Relaxed structures from a DFT study of Au on Pt's site beside a vacancy of Se in free-standing monolayer 1T-PtSe2

They can include metastable forms and reference structures, such as a clean host or a free molecule. Learned potentials proposed many of the starting structures, and made any amorphous part.

A slab (AuPt24Se49, charge +1), relaxed in rev-vdW-DF2:
74
Lattice="18.5935 0 0 -9.2967 16.1024 0 0 0 19" pbc="T T F"
Se 9.296 13.753 8.087
Se 1.868 1.116 8.198
Se 5.574 1.08 8.227
Se 9.297 1.077 8.246
Se 13.02 1.079 8.226
Se 16.726 1.117 8.198
Se 0 4.294 8.206
Se 14.874 4.301 8.249
Se -1.856 7.515 8.246
Se 1.856 7.514 8.247
Se 7.424 10.717 8.248
Se 11.169 10.718 8.248
Se -5.571 13.957 8.216
Se -1.858 13.958 8.245
Se 1.858 13.957 8.245
Se 5.571 13.956 8.216
Se 3.719 4.301 8.251
Se 7.435 4.297 8.253
Se 11.158 4.297 8.252
Se 5.574 7.517 8.262
Se 9.296 7.509 8.257
Se 13.019 7.518 8.26
Se -3.718 10.732 8.256
Se 0 10.736 8.257
Se 3.718 10.732 8.256
Pt 3.714 0.008 9.535
Pt 14.879 0.007 9.534
Au 0.001 0.067 9.524
Pt -1.848 3.223 9.501
Pt 1.847 3.222 9.502
Pt 7.448 12.891 9.537
Pt 11.145 12.892 9.537
Pt 7.432 0.006 9.564
Pt 11.162 0.005 9.564
Pt 5.557 3.228 9.562
Pt 9.297 3.22 9.58
Pt 13.036 3.227 9.56
Pt -3.708 6.423 9.573
Pt 0 6.434 9.562
Pt 3.708 6.422 9.575
Pt 7.433 6.441 9.586
Pt 11.161 6.441 9.584
Pt -5.572 9.662 9.592
Pt -1.858 9.659 9.579
Pt 1.858 9.659 9.58
Pt 5.572 9.662 9.593
Pt 9.297 9.661 9.575
Pt -3.722 12.887 9.565
Pt 0 12.885 9.576
Pt 3.722 12.886 9.565
Se 3.661 2.148 10.878
Se 14.932 2.147 10.876
Se 7.418 2.157 10.885
Se 11.177 2.157 10.884
Se -1.824 5.313 10.889
Se 1.824 5.312 10.89
Se 5.571 5.363 10.913
Se 9.297 5.37 10.907
Se 13.023 5.363 10.911
Se -3.71 8.569 10.904
Se 0 8.576 10.903
Se 3.709 8.57 10.905
Se 7.44 8.589 10.911
Se 11.153 8.589 10.91
Se -5.589 11.828 10.894
Se -1.865 11.812 10.899
Se 1.865 11.812 10.9
Se 5.588 11.828 10.895
Se 9.297 11.82 10.879
Se -7.446 15.042 10.86
Se -3.739 15.041 10.878
Se 0 15.042 10.89
Se 3.739 15.041 10.877
Se 7.446 15.042 10.86

A slab (AuPt63Se127, charge +1), relaxed in r2SCAN+rVV10:
191
Lattice="29.4756 0 0 -14.7378 25.5266 0 0 0 19" pbc="T T F"
Se 14.738 23.2 8.073
Se 1.849 1.107 8.179
Se 5.522 1.069 8.214
Se 9.209 1.063 8.247
Se 20.266 1.063 8.247
Se 23.953 1.069 8.214
Se 27.627 1.107 8.179
Se 0 4.257 8.191
Se 3.676 4.26 8.243
Se 7.355 4.254 8.245
Se 22.12 4.254 8.245
Se 25.8 4.26 8.242
Se -1.838 7.447 8.238
Se 1.838 7.447 8.238
Se 12.888 20.208 8.241
Se 16.587 20.208 8.241
Se -11.048 23.401 8.205
Se -7.366 23.4 8.24
Se 7.366 23.399 8.241
Se 11.048 23.401 8.206
Se 12.895 1.061 8.26
Se 16.58 1.061 8.26
Se 11.046 4.251 8.255
Se 14.738 4.25 8.258
Se 18.429 4.251 8.255
Se 5.513 7.437 8.255
Se 9.201 7.441 8.257
Se 12.892 7.442 8.257
Se 16.584 7.442 8.257
Se 20.275 7.441 8.256
Se 23.963 7.437 8.254
Se -3.68 10.636 8.263
Se 0 10.637 8.264
Se 3.68 10.636 8.264
Se 7.359 10.632 8.265
Se 11.047 10.635 8.261
Se 14.738 10.635 8.258
Se 18.429 10.635 8.261
Se 22.117 10.632 8.265
Se -5.522 13.828 8.271
Se -1.841 13.828 8.276
Se 1.841 13.828 8.276
Se 5.522 13.828 8.271
Se 9.205 13.828 8.266
Se 12.893 13.828 8.261
Se 16.583 13.828 8.261
Se 20.27 13.828 8.266
Se -7.365 17.019 8.269
Se -3.682 17.019 8.276
Se 0 17.019 8.279
Se 3.682 17.019 8.276
Se 7.365 17.019 8.269
Se 11.049 17.022 8.263
Se 14.738 17.019 8.254
Se 18.426 17.022 8.262
Se -9.21 20.207 8.252
Se -5.525 20.209 8.265
Se -1.841 20.209 8.274
Se 1.841 20.209 8.275
Se 5.525 20.209 8.266
Se 9.209 20.207 8.253
Se -3.683 23.399 8.262
Se 0 23.398 8.269
Se 3.683 23.399 8.262
Pt 3.677 0.008 9.52
Pt 25.799 0.008 9.52
Au 0 0.082 9.51
Pt -1.827 3.19 9.49
Pt 1.827 3.19 9.491
Pt 12.908 22.351 9.53
Pt 16.568 22.351 9.53
Pt 7.358 0.004 9.559
Pt 11.049 0.002 9.582
Pt 14.738 0.002 9.589
Pt 18.427 0.002 9.582
Pt 22.117 0.004 9.559
Pt 5.5 3.194 9.552
Pt 9.199 3.189 9.575
Pt 12.892 3.191 9.582
Pt 16.583 3.191 9.582
Pt 20.276 3.189 9.575
Pt 23.975 3.194 9.552
Pt -3.668 6.359 9.568
Pt 0 6.373 9.551
Pt 3.668 6.359 9.569
Pt 7.358 6.376 9.579
Pt 11.048 6.38 9.581
Pt 14.738 6.381 9.581
Pt 18.428 6.379 9.581
Pt 22.118 6.376 9.579
Pt -5.517 9.564 9.588
Pt -1.84 9.566 9.583
Pt 1.84 9.566 9.583
Pt 5.517 9.564 9.588
Pt 9.206 9.569 9.586
Pt 12.894 9.571 9.582
Pt 16.582 9.571 9.582
Pt 20.27 9.569 9.585
Pt -7.366 12.761 9.592
Pt -3.683 12.761 9.596
Pt 0 12.76 9.598
Pt 3.683 12.761 9.596
Pt 7.366 12.761 9.592
Pt 11.052 12.763 9.587
Pt 14.738 12.764 9.583
Pt 18.424 12.763 9.586
Pt -9.211 15.957 9.591
Pt -5.527 15.955 9.598
Pt -1.842 15.954 9.602
Pt 1.842 15.954 9.603
Pt 5.527 15.955 9.598
Pt 9.211 15.956 9.591
Pt 12.896 15.957 9.583
Pt 16.58 15.957 9.583
Pt -7.371 19.148 9.588
Pt -3.686 19.147 9.598
Pt 0 19.147 9.602
Pt 3.686 19.147 9.598
Pt 7.371 19.148 9.588
Pt -11.056 19.153 9.581
Pt 11.056 19.153 9.581
Pt 14.738 19.152 9.566
Pt -9.217 22.342 9.558
Pt -5.531 22.34 9.582
Pt -1.844 22.338 9.595
Pt 1.844 22.338 9.595
Pt 5.531 22.34 9.582
Pt 9.217 22.342 9.559
Se -12.912 24.492 10.846
Se 12.912 24.492 10.846
Se 3.617 2.125 10.864
Se 7.336 2.133 10.882
Se 11.04 2.134 10.902
Se 14.738 2.134 10.908
Se 18.435 2.134 10.902
Se 22.14 2.133 10.882
Se 25.859 2.125 10.864
Se -1.802 5.261 10.882
Se 1.802 5.261 10.882
Se 5.511 5.306 10.907
Se 9.2 5.316 10.903
Se 12.892 5.32 10.905
Se 16.584 5.32 10.905
Se 20.275 5.316 10.903
Se 23.964 5.306 10.907
Se -3.674 8.478 10.9
Se 0 8.486 10.901
Se 3.674 8.478 10.901
Se 7.363 8.498 10.91
Se 11.051 8.506 10.907
Se 14.738 8.508 10.905
Se 18.425 8.506 10.907
Se 22.113 8.498 10.909
Se -5.526 11.687 10.914
Se -1.842 11.685 10.918
Se 1.842 11.685 10.918
Se 5.526 11.687 10.915
Se 9.211 11.694 10.912
Se 12.896 11.698 10.908
Se 16.58 11.698 10.908
Se 20.265 11.694 10.912
Se -7.372 14.888 10.918
Se -3.686 14.886 10.924
Se 0 14.885 10.927
Se 3.686 14.886 10.925
Se 7.372 14.888 10.918
Se 11.057 14.892 10.912
Se 14.738 14.892 10.907
Se 18.419 14.892 10.911
Se -9.215 18.088 10.914
Se -5.532 18.085 10.92
Se -1.845 18.083 10.926
Se 1.844 18.083 10.926
Se 5.532 18.085 10.92
Se 9.215 18.088 10.914
Se 12.901 18.091 10.902
Se 16.574 18.091 10.901
Se -11.069 21.302 10.889
Se -7.384 21.285 10.902
Se -3.693 21.28 10.917
Se 0 21.278 10.923
Se 3.693 21.28 10.917
Se 7.384 21.285 10.902
Se 11.069 21.302 10.889
Se 14.738 21.293 10.872
Se -9.241 24.477 10.87
Se -5.546 24.474 10.898
Se -1.848 24.471 10.914
Se 1.848 24.471 10.914
Se 5.545 24.474 10.899
Se 9.241 24.477 10.87

A slab (AuPt24Se49, net moment 1 μB), relaxed in rev-vdW-DF2:
74
Lattice="18.5935 0 0 -9.2967 16.1024 0 0 0 19" pbc="T T F"
Se 9.296 13.631 8.049
Se 1.85 1.123 8.238
Se 16.744 1.123 8.238
Se 0 4.304 8.244
Se -5.578 13.952 8.241
Se 5.578 13.952 8.241
Se 5.566 1.084 8.262
Se 9.297 1.082 8.28
Se 13.028 1.085 8.262
Se 3.749 4.326 8.253
Se 7.443 4.292 8.295
Se 11.151 4.292 8.296
Se 14.845 4.326 8.255
Se -1.862 7.522 8.274
Se 1.862 7.522 8.273
Se 5.581 7.514 8.294
Se 9.297 7.497 8.296
Se 13.013 7.514 8.295
Se -3.725 10.73 8.284
Se 0 10.741 8.275
Se 3.725 10.73 8.283
Se 7.424 10.705 8.276
Se 11.17 10.705 8.276
Se -1.861 13.962 8.265
Se 1.861 13.962 8.265
Pt -1.83 3.238 9.534
Pt 1.83 3.238 9.534
Pt 3.703 0.006 9.561
Pt 7.427 0.007 9.591
Pt 11.166 0.007 9.591
Pt 14.89 0.006 9.561
Au 0 0.069 9.566
Pt 5.548 3.226 9.598
Pt 9.297 3.215 9.625
Pt 13.045 3.226 9.599
Pt -3.708 6.431 9.606
Pt 0 6.445 9.585
Pt 3.708 6.432 9.605
Pt 7.433 6.434 9.625
Pt 11.161 6.434 9.625
Pt -5.573 9.658 9.624
Pt -1.859 9.666 9.603
Pt 1.859 9.666 9.603
Pt 5.573 9.658 9.624
Pt 9.297 9.651 9.603
Pt -3.724 12.889 9.587
Pt 0 12.891 9.594
Pt 3.724 12.888 9.587
Pt 7.447 12.871 9.556
Pt 11.146 12.872 9.556
Se 3.649 2.148 10.9
Se 7.413 2.148 10.926
Se 11.18 2.147 10.926
Se 14.944 2.148 10.901
Se -1.825 5.327 10.91
Se 1.825 5.328 10.91
Se 5.562 5.362 10.943
Se 13.031 5.362 10.944
Se -3.699 8.576 10.942
Se 0 8.59 10.927
Se 3.699 8.576 10.942
Se 7.438 8.587 10.943
Se 11.156 8.587 10.943
Se -5.581 11.831 10.928
Se -1.863 11.82 10.92
Se 1.862 11.82 10.92
Se 5.581 11.83 10.928
Se 9.297 11.811 10.898
Se -7.458 15.026 10.868
Se -3.743 15.04 10.9
Se 0 15.042 10.912
Se 3.743 15.04 10.9
Se 7.458 15.026 10.868
Se 9.297 5.363 10.951

A slab (AuPt63Se127, net moment 1 μB), relaxed in r2SCAN+rVV10:
191
Lattice="29.4756 0 0 -14.7378 25.5266 0 0 0 19" pbc="T T F"
Se 14.737 23.07 8.009
Se 1.827 1.11 8.202
Se 5.516 1.075 8.239
Se 23.959 1.074 8.239
Se 27.647 1.109 8.2
Se 0 4.273 8.2
Se 3.712 4.287 8.228
Se 25.766 4.285 8.231
Se -1.848 7.464 8.249
Se 1.847 7.464 8.249
Se -11.051 23.391 8.214
Se 11.05 23.391 8.214
Se 9.21 1.071 8.286
Se 12.895 1.069 8.31
Se 16.58 1.069 8.31
Se 20.266 1.071 8.286
Se 7.363 4.26 8.289
Se 11.05 4.257 8.319
Se 14.738 4.256 8.329
Se 18.426 4.257 8.319
Se 22.113 4.259 8.289
Se 9.21 7.445 8.322
Se 12.895 7.442 8.339
Se 16.581 7.442 8.339
Se 20.266 7.444 8.322
Se 5.53 7.452 8.289
Se 23.946 7.451 8.29
Se -3.691 10.645 8.296
Se 0 10.65 8.284
Se 3.691 10.646 8.296
Se 7.371 10.635 8.32
Se 11.054 10.63 8.336
Se 14.738 10.626 8.341
Se 18.422 10.63 8.337
Se 22.105 10.635 8.321
Se -5.53 13.828 8.316
Se -1.845 13.833 8.306
Se 1.844 13.834 8.305
Se 5.53 13.828 8.315
Se 9.212 13.82 8.325
Se 12.895 13.812 8.328
Se 16.581 13.812 8.329
Se 20.263 13.82 8.326
Se -7.37 17.013 8.311
Se -3.686 17.019 8.309
Se 0 17.022 8.307
Se 3.686 17.019 8.308
Se 7.37 17.013 8.311
Se 11.05 17.003 8.308
Se 14.738 16.991 8.296
Se 18.425 17.004 8.309
Se -9.212 20.195 8.281
Se -5.527 20.208 8.293
Se -1.842 20.213 8.301
Se 1.842 20.213 8.301
Se 5.526 20.208 8.292
Se 9.211 20.195 8.28
Se 12.881 20.176 8.258
Se 16.595 20.177 8.258
Se -7.367 23.402 8.261
Se -3.683 23.405 8.292
Se 0 23.406 8.303
Se 3.683 23.405 8.292
Se 7.367 23.401 8.261
Pt 3.663 0.005 9.529
Pt 25.812 0.004 9.528
Au -0.001 0.075 9.533
Pt -1.807 3.208 9.494
Pt 1.806 3.209 9.495
Pt 12.908 22.326 9.525
Pt 16.567 22.326 9.526
Pt 7.349 0.006 9.583
Pt 11.044 0.003 9.621
Pt 14.738 0.003 9.633
Pt 18.431 0.003 9.62
Pt 22.126 0.005 9.583
Pt 5.488 3.195 9.579
Pt 9.195 3.189 9.625
Pt 12.89 3.19 9.645
Pt 16.586 3.19 9.645
Pt 20.281 3.189 9.625
Pt 23.988 3.194 9.579
Pt -3.67 6.371 9.582
Pt 0 6.388 9.551
Pt 3.67 6.372 9.582
Pt 7.356 6.378 9.627
Pt 22.12 6.377 9.628
Pt -5.519 9.57 9.63
Pt -1.841 9.575 9.602
Pt 1.841 9.575 9.602
Pt 5.52 9.57 9.63
Pt -7.366 12.761 9.648
Pt -3.683 12.766 9.633
Pt 0 12.767 9.625
Pt 3.683 12.766 9.632
Pt 7.366 12.762 9.647
Pt 12.895 15.948 9.637
Pt 16.58 15.949 9.637
Pt -9.21 15.954 9.643
Pt -5.527 15.957 9.638
Pt -1.843 15.959 9.633
Pt 1.842 15.959 9.633
Pt 5.527 15.957 9.638
Pt 9.21 15.954 9.642
Pt -11.054 19.143 9.614
Pt -7.372 19.149 9.62
Pt 7.371 19.148 9.62
Pt 11.054 19.143 9.613
Pt 14.738 19.136 9.587
Pt -3.687 19.151 9.626
Pt 0 19.151 9.629
Pt 3.687 19.15 9.626
Pt -9.222 22.341 9.574
Pt -5.535 22.342 9.606
Pt -1.845 22.341 9.624
Pt 1.845 22.341 9.624
Pt 5.535 22.342 9.606
Pt 9.221 22.341 9.574
Pt 11.046 6.378 9.653
Pt 14.738 6.377 9.662
Pt 18.43 6.377 9.654
Pt 9.206 9.568 9.653
Pt 12.894 9.567 9.665
Pt 16.582 9.567 9.666
Pt 20.27 9.568 9.654
Pt 11.051 12.759 9.657
Pt 14.738 12.757 9.659
Pt 18.424 12.759 9.658
Se -12.926 24.465 10.832
Se 12.924 24.465 10.832
Se 3.601 2.126 10.867
Se 7.323 2.126 10.917
Se 22.153 2.126 10.917
Se 25.874 2.124 10.868
Se -1.802 5.276 10.875
Se 1.803 5.277 10.875
Se 5.496 5.307 10.929
Se 23.98 5.306 10.93
Se -3.666 8.487 10.928
Se 0 8.497 10.914
Se 3.666 8.487 10.928
Se -1.838 11.692 10.946
Se 1.838 11.692 10.946
Se 12.901 18.091 10.937
Se 16.575 18.091 10.937
Se -11.066 21.3 10.91
Se -7.387 21.289 10.925
Se -3.695 21.283 10.944
Se 3.695 21.283 10.943
Se 7.386 21.288 10.924
Se 11.066 21.3 10.909
Se 14.737 21.283 10.871
Se -9.252 24.475 10.881
Se -5.554 24.472 10.925
Se 5.554 24.472 10.925
Se 9.252 24.474 10.881
Se 11.035 2.125 10.955
Se 14.738 2.125 10.966
Se 18.441 2.125 10.954
Se 9.19 5.31 10.961
Se 12.888 5.312 10.979
Se 16.587 5.312 10.979
Se 20.286 5.31 10.961
Se 7.353 8.499 10.963
Se 11.044 8.502 10.984
Se 14.738 8.503 10.991
Se 18.431 8.502 10.984
Se 22.123 8.498 10.963
Se -5.517 11.693 10.962
Se 5.517 11.694 10.962
Se 9.204 11.696 10.979
Se 12.893 11.698 10.987
Se 16.582 11.697 10.987
Se 20.272 11.696 10.979
Se -7.365 14.892 10.969
Se -3.682 14.892 10.961
Se 0 14.891 10.956
Se 3.682 14.892 10.961
Se 7.365 14.892 10.968
Se 11.052 14.894 10.972
Se 14.738 14.893 10.97
Se 18.423 14.894 10.972
Se -9.207 18.089 10.958
Se -5.529 18.091 10.954
Se -1.844 18.089 10.955
Se 1.843 18.089 10.955
Se 5.529 18.091 10.954
Se 9.206 18.089 10.958
Se 0 21.28 10.951
Se -1.851 24.467 10.95
Se 1.851 24.467 10.95

A slab (AuPt24Se49, charge -1), relaxed in rev-vdW-DF2:
74
Lattice="18.5935 0 0 -9.2967 16.1024 0 0 0 19" pbc="T T F"
Se 9.297 13.482 8.008
Se 1.835 1.124 8.267
Se 5.56 1.088 8.293
Se 9.297 1.087 8.313
Se 13.033 1.088 8.292
Se 16.758 1.123 8.264
Se 0.001 4.311 8.271
Se 7.453 4.289 8.335
Se 11.141 4.289 8.335
Se 3.78 4.353 8.253
Se 14.817 4.35 8.256
Se -1.867 7.53 8.299
Se 1.867 7.529 8.299
Se 5.584 7.514 8.328
Se 9.297 7.49 8.333
Se 13.009 7.514 8.328
Se -3.733 10.729 8.315
Se 0 10.746 8.295
Se 3.732 10.729 8.315
Se 7.429 10.703 8.307
Se 11.164 10.703 8.307
Se -5.587 13.946 8.269
Se 5.586 13.945 8.268
Se -1.864 13.966 8.286
Se 1.863 13.966 8.286
Pt 3.693 0.006 9.585
Pt 7.424 0.009 9.618
Pt 11.169 0.009 9.617
Pt 14.901 0.006 9.583
Au 0 0.082 9.608
Pt -1.812 3.246 9.555
Pt 1.813 3.247 9.558
Pt 5.54 3.225 9.63
Pt 13.054 3.225 9.63
Pt -3.706 6.438 9.636
Pt 3.706 6.438 9.636
Pt 0 6.454 9.606
Pt 9.297 9.646 9.635
Pt -1.859 9.671 9.628
Pt 1.859 9.671 9.628
Pt -3.727 12.891 9.612
Pt 0 12.895 9.615
Pt 3.726 12.891 9.612
Pt 7.446 12.854 9.582
Pt 11.147 12.855 9.582
Pt 9.297 3.213 9.669
Pt 7.431 6.431 9.662
Pt 11.162 6.431 9.662
Pt -5.575 9.658 9.659
Pt 5.575 9.658 9.659
Se 3.635 2.152 10.917
Se 14.959 2.15 10.917
Se -1.823 5.332 10.925
Se 1.825 5.333 10.925
Se -1.86 11.826 10.943
Se 1.86 11.826 10.943
Se 9.296 11.806 10.926
Se -7.472 15.022 10.879
Se -3.747 15.041 10.924
Se 0 15.042 10.936
Se 3.748 15.041 10.922
Se 7.471 15.022 10.879
Se 7.408 2.14 10.965
Se 11.186 2.14 10.965
Se 5.554 5.361 10.97
Se 9.297 5.361 10.992
Se 13.039 5.36 10.971
Se -3.682 8.575 10.983
Se 0 8.6 10.952
Se 3.682 8.576 10.983
Se 7.434 8.587 10.975
Se 11.159 8.587 10.975
Se -5.574 11.837 10.968
Se 5.573 11.838 10.967

A slab (AuPt63Se127, charge -1), relaxed in r2SCAN+rVV10:
191
Lattice="29.4756 0 0 -14.7378 25.5266 0 0 0 19" pbc="T T F"
Se 14.738 22.957 7.974
Se 1.82 1.11 8.237
Se 5.52 1.075 8.249
Se 23.956 1.075 8.249
Se 27.656 1.11 8.237
Se 0 4.255 8.24
Se 3.784 4.324 8.186
Se 25.692 4.324 8.186
Se -11.054 23.384 8.228
Se 11.054 23.384 8.229
Se 9.215 1.077 8.294
Se 12.897 1.076 8.318
Se 16.578 1.076 8.318
Se 20.261 1.076 8.294
Se 7.385 4.266 8.297
Se 11.059 4.264 8.338
Se 18.417 4.263 8.337
Se 22.091 4.266 8.296
Se -1.852 7.462 8.254
Se 1.852 7.462 8.254
Se 5.547 7.464 8.297
Se 9.223 7.452 8.343
Se 20.253 7.452 8.342
Se 23.929 7.464 8.296
Se -3.699 10.644 8.3
Se 0 10.647 8.28
Se 3.699 10.645 8.3
Se 7.382 10.638 8.338
Se 22.094 10.638 8.337
Se -5.537 13.826 8.322
Se -1.847 13.83 8.298
Se 1.847 13.83 8.298
Se 5.537 13.826 8.323
Se 9.219 13.818 8.349
Se 20.257 13.819 8.349
Se -7.376 17.009 8.322
Se -3.69 17.017 8.301
Se 0 17.02 8.293
Se 3.69 17.017 8.302
Se 7.376 17.009 8.322
Se 11.053 16.998 8.334
Se 14.738 16.984 8.324
Se 18.423 16.998 8.334
Se -9.216 20.188 8.295
Se -5.53 20.207 8.289
Se -1.843 20.213 8.288
Se 1.843 20.213 8.288
Se 5.53 20.207 8.29
Se 9.216 20.188 8.296
Se 12.88 20.169 8.28
Se 16.595 20.169 8.28
Se -7.368 23.401 8.263
Se -3.683 23.408 8.288
Se 0 23.409 8.296
Se 3.683 23.407 8.288
Se 7.368 23.401 8.264
Se 14.738 4.263 8.351
Se 12.899 7.448 8.369
Se 16.576 7.448 8.369
Se 11.06 10.633 8.368
Se 14.738 10.629 8.377
Se 18.415 10.633 8.368
Se 12.897 13.81 8.363
Se 16.578 13.81 8.363
Pt 3.666 0.003 9.541
Pt 25.81 0.003 9.541
Pt -1.82 3.212 9.518
Pt 1.821 3.212 9.517
Pt 12.905 22.312 9.539
Pt 16.571 22.312 9.538
Pt 7.353 0.005 9.588
Pt 11.047 0.002 9.625
Pt 14.738 0.002 9.636
Pt 18.429 0.002 9.625
Pt 22.123 0.005 9.588
Au 0 0.069 9.565
Pt 5.504 3.197 9.58
Pt 9.203 3.19 9.639
Pt 20.273 3.19 9.639
Pt 23.972 3.198 9.58
Pt -3.682 6.379 9.581
Pt 0 6.387 9.559
Pt 3.682 6.38 9.581
Pt 7.363 6.381 9.639
Pt 22.112 6.381 9.638
Pt -5.524 9.574 9.641
Pt -1.842 9.575 9.601
Pt 1.842 9.575 9.602
Pt 5.524 9.574 9.642
Pt -3.683 12.766 9.633
Pt 0 12.766 9.617
Pt 3.683 12.766 9.633
Pt -5.526 15.956 9.641
Pt -1.842 15.958 9.622
Pt 1.842 15.958 9.623
Pt 5.526 15.956 9.642
Pt -11.053 19.139 9.637
Pt -7.37 19.147 9.627
Pt -3.686 19.149 9.617
Pt 0 19.15 9.614
Pt 3.686 19.149 9.618
Pt 7.37 19.147 9.628
Pt 11.053 19.139 9.637
Pt 14.738 19.133 9.609
Pt -9.22 22.339 9.582
Pt -5.533 22.341 9.604
Pt -1.844 22.34 9.615
Pt 1.844 22.34 9.615
Pt 5.533 22.341 9.604
Pt 9.22 22.339 9.583
Pt 12.892 3.19 9.663
Pt 16.584 3.19 9.663
Pt 11.05 6.379 9.679
Pt 14.738 6.379 9.692
Pt 18.426 6.379 9.678
Pt 9.209 9.571 9.679
Pt 12.895 9.569 9.701
Pt 16.581 9.569 9.7
Pt 20.267 9.571 9.678
Pt -7.366 12.763 9.665
Pt 7.366 12.763 9.666
Pt 11.052 12.761 9.69
Pt 14.738 12.758 9.696
Pt 18.424 12.761 9.689
Pt 12.895 15.948 9.669
Pt 16.581 15.948 9.668
Pt -9.209 15.954 9.664
Pt 9.209 15.954 9.664
Se -12.924 24.454 10.836
Se 12.924 24.454 10.836
Se 3.625 2.134 10.865
Se 7.332 2.121 10.928
Se 22.143 2.121 10.928
Se 25.851 2.134 10.865
Se -1.822 5.286 10.868
Se 1.822 5.286 10.868
Se 5.502 5.309 10.928
Se 23.974 5.309 10.927
Se -3.665 8.495 10.935
Se 0 8.506 10.913
Se 3.665 8.495 10.936
Se -1.836 11.696 10.942
Se 1.836 11.696 10.943
Se 0 14.893 10.946
Se -1.84 18.088 10.943
Se 1.84 18.088 10.943
Se -11.054 21.299 10.931
Se -7.378 21.287 10.928
Se -3.69 21.279 10.936
Se 0 21.276 10.939
Se 3.69 21.279 10.936
Se 7.378 21.287 10.929
Se 11.054 21.3 10.931
Se 14.738 21.281 10.883
Se -9.242 24.471 10.888
Se -5.548 24.466 10.927
Se 5.548 24.467 10.927
Se 9.242 24.471 10.888
Se 11.042 2.115 10.971
Se 14.738 2.117 10.981
Se 18.434 2.116 10.971
Se 9.193 5.308 10.978
Se 12.889 5.307 11.006
Se 16.587 5.307 11.005
Se 20.283 5.308 10.978
Se 7.352 8.501 10.979
Se 11.043 8.502 11.014
Se 14.738 8.502 11.026
Se 18.432 8.502 11.014
Se 22.124 8.501 10.979
Se -5.512 11.701 10.975
Se 5.511 11.701 10.976
Se 9.199 11.699 11.006
Se 12.892 11.699 11.024
Se 16.584 11.699 11.024
Se 20.277 11.699 11.005
Se -7.357 14.895 10.984
Se -3.676 14.895 10.958
Se 3.675 14.895 10.959
Se 7.357 14.895 10.984
Se 11.048 14.898 11.002
Se 14.738 14.896 11.005
Se 18.428 14.898 11.001
Se -9.19 18.085 10.982
Se -5.521 18.092 10.954
Se 5.521 18.092 10.955
Se 9.19 18.085 10.983
Se 12.898 18.094 10.962
Se 16.578 18.094 10.962
Se -1.849 24.459 10.95
Se 1.849 24.459 10.95

A slab (AuPt24Se49, charge -2, net moment 1 μB), relaxed in r2SCAN+rVV10:
74
Lattice="18.4222 0 0 -9.2111 15.9541 0 0 0 19" pbc="T T F"
Se 9.21 13.38 8.018
Se 3.934 4.411 8.109
Se 14.585 4.353 8.192
Se 1.809 1.112 8.294
Se 5.517 1.078 8.277
Se 9.213 1.082 8.3
Se 12.904 1.078 8.287
Se 16.598 1.109 8.288
Se -0.004 4.231 8.308
Se 7.399 4.261 8.306
Se 11.035 4.261 8.317
Se -1.852 7.448 8.299
Se 1.85 7.447 8.292
Se 9.217 7.437 8.321
Se 5.544 7.463 8.313
Se 12.885 7.46 8.325
Se -3.699 10.627 8.313
Se -0.002 10.636 8.284
Se 3.702 10.626 8.311
Se 7.358 10.608 8.31
Se 11.069 10.609 8.312
Se -5.534 13.814 8.268
Se -1.847 13.83 8.272
Se 1.844 13.83 8.272
Se 5.533 13.815 8.271
Pt 3.668 0.012 9.579
Pt 7.359 0.007 9.6
Pt 11.06 0.005 9.606
Pt 14.751 0.005 9.587
Au -0.006 0.076 9.621
Pt -1.829 3.2 9.574
Pt 1.803 3.189 9.583
Pt 5.519 3.202 9.596
Pt 12.906 3.197 9.617
Pt -3.681 6.378 9.625
Pt 0.003 6.375 9.603
Pt 3.688 6.381 9.607
Pt 7.368 6.379 9.639
Pt 11.057 6.379 9.649
Pt -1.84 9.573 9.621
Pt 1.842 9.571 9.616
Pt 9.213 9.565 9.632
Pt 7.375 12.739 9.583
Pt 11.046 12.743 9.583
Pt -3.69 12.771 9.606
Pt -0.001 12.769 9.601
Pt 3.688 12.768 9.606
Pt 9.215 3.188 9.652
Pt -5.523 9.574 9.662
Pt 5.527 9.576 9.659
Se 14.785 2.136 10.906
Se 3.635 2.154 10.876
Se -1.824 5.275 10.906
Se 1.839 5.269 10.885
Se 5.513 5.31 10.934
Se 0.003 8.514 10.941
Se -1.839 11.713 10.933
Se 1.839 11.71 10.931
Se 9.21 11.705 10.925
Se -7.394 14.894 10.88
Se -3.7 14.903 10.914
Se -0.002 14.896 10.921
Se 3.695 14.896 10.92
Se 7.389 14.889 10.888
Se 7.344 2.11 10.958
Se 11.083 2.103 10.969
Se 9.21 5.311 10.971
Se 12.909 5.31 10.956
Se -3.646 8.497 10.982
Se 3.646 8.496 10.978
Se 7.367 8.509 10.966
Se 11.055 8.511 10.973
Se -5.518 11.738 10.971
Se 5.515 11.745 10.977
